Relaxed structures from a DFT study of gaseous Ga(CF3)2; name: bis(trifluoromethyl)gallium

They can include metastable forms and fragments. An ion may have rearranged or come apart. Learned potentials proposed many of the starting structures.

The neutral form of Ga(CF3)2 (2 C, 6 F and 1 Ga atoms, doublet), relaxed in ωB97X-D3(BJ):
9
pbc="F F F"
Ga -1.15 0.254 -0.324
F 1.516 0.432 -1.336
C 0.502 1.274 -1.033
F 0.966 2.13 -0.091
F 0.255 2.004 -2.14
F 0.232 -0.797 1.935
C -0.632 -1.248 0.996
F -1.676 -1.792 1.654
F -0.012 -2.258 0.339

The cation of Ga(CF3)2 (2 C, 6 F and 1 Ga atoms, charge +1, singlet), relaxed in ωB97X-D3(BJ):
9
pbc="F F F"
Ga 0.003 0.006 0.001
F -0.401 1.615 -2.226
C -1.024 0.585 -1.672
F -2.253 0.932 -1.319
F -1.064 -0.433 -2.52
F 0.998 -1.907 1.743
C 1.025 -0.583 1.672
F 0.439 -0.058 2.739
F 2.277 -0.157 1.583

The anion of Ga(CF3)2 (2 C, 6 F and 1 Ga atoms, charge -1, singlet), relaxed in ωB97X-D3(BJ):
9
pbc="F F F"
Ga -0.048 -1.583 -0.272
F 0.593 0.722 1.674
C -0.272 -0.329 1.489
F -0.163 -1.049 2.667
F -1.529 0.24 1.574
F 1.538 0.697 -1.379
C 0.268 0.17 -1.517
F 0.182 -0.118 -2.869
F -0.569 1.25 -1.365
